Relaxed crystal structures

MnSnF6 (R-3), relaxed in r2SCAN+rVV10:
{"group": "R-3", "cell": {"a": 5.097, "c": 14.42}, "sites": [["Mn", "3a", 0, 0, 0], ["Sn", "3b", 0, 0, 0.5], ["F", "18f", 0.0106, 0.3618, 0.2468]]}

Ca4Fe9O17 (C2), relaxed in r2SCAN+rVV10:
{"group": "C2", "cell": {"a": 10.323, "b": 5.957, "c": 11.367, "beta": 98.68}, "sites": [["Ca", "4c", 0.0412, 0, 0.7532], ["Ca", "4c", 0.2076, 0.5002, 0.7454], ["Fe", "2a", 0, 0.2463, 0], ["Fe", "2a", 0, 0.7511, 0], ["Fe", "2b", 0, 0.6652, 0.5], ["Fe", "4c", 0.1276, 0.5006, 0.2699], ["Fe", "4c", 0.168, 0.1677, 0.5003], ["Fe", "4c", 0.2486, 0.0037, 0.9916], ["O", "2b", 0, 1.0037, 0.5], ["O", "4c", 0.0049, 0.6525, 0.6704], ["O", "4c", 0.0987, 0.5012, 0.1025], ["O", "4c", 0.1008, 0.9938, 0.0984], ["O", "4c", 0.1334, 0.2082, 0.3278], ["O", "4c", 0.1462, 0.2566, 0.9019], ["O", "4c", 0.153, 0.75, 0.9017], ["O", "4c", 0.1722, 0.4984, 0.5226], ["O", "4c", 0.2137, 0.1391, 0.6731]]}

Ga2V4O9 (P-3c1), relaxed in r2SCAN+rVV10:
{"group": "P-3c1", "cell": {"a": 5.004, "c": 13.639}, "sites": [["Ga", "4c", 0, 0, 0.147], ["V", "4d", "1/3", "2/3", 0.0148], ["V", "4d", "1/3", "2/3", 0.3146], ["O", "6f", 0.3031, 0, 0.25], ["O", "12g", 0.0259, 0.3566, 0.9154]]}

Mn2V3O8 (C2/m), relaxed in r2SCAN+rVV10:
{"group": "C2/m", "cell": {"a": 10.536, "b": 5.784, "c": 4.813, "beta": 110.81}, "sites": [["Mn", "4i", 0.2726, 0, 0.8419], ["V", "2a", 0, 0, 0], ["V", "4h", 0, 0.277, 0.5], ["O", "4i", 0.1029, 0, 0.4072], ["O", "4i", 0.3915, 0, 0.5783], ["O", "8j", 0.1153, 0.2288, 0.8989]]}

Mn2V3O8 (P63mc), relaxed in r2SCAN+rVV10:
{"group": "P6_3mc", "cell": {"a": 5.727, "c": 9.576}, "sites": [["Mn", "2b", "1/3", "2/3", 0.94], ["Mn", "2b", "1/3", "2/3", 0.5221], ["V", "6c", 0.1551, 0.8449, 0.2466], ["O", "2a", 0, 0, 0.3679], ["O", "2b", "1/3", "2/3", 0.1451], ["O", "6c", 0.4837, 0.5163, 0.3637], ["O", "6c", 0.1631, 0.8369, 0.6418]]}

Mn2V3O8 (Pca21), relaxed in r2SCAN+U+rVV10:
{"group": "Pca2_1", "cell": {"a": 10.163, "b": 5.864, "c": 9.572}, "sites": [["Mn", "4a", 0.0838, 0.243, 0], ["Mn", "4a", 0.0837, 0.2559, 0.4012], ["V", "4a", 0.0891, 0.7559, 0.2183], ["V", "4a", 0.164, 0.9783, 0.7178], ["V", "4a", 0.1736, 0.493, 0.7171], ["O", "4a", 0.0075, 0.0259, 0.8358], ["O", "4a", 0.0114, 0.4689, 0.831], ["O", "4a", 0.0837, 0.2416, 0.6123], ["O", "4a", 0.0894, 0.7551, 0.6176], ["O", "4a", 0.1646, 0.9754, 0.1166], ["O", "4a", 0.1764, 0.4959, 0.1184], ["O", "4a", 0.2307, 0.2332, 0.834], ["O", "4a", 0.25, 0.7405, 0.3266]]}
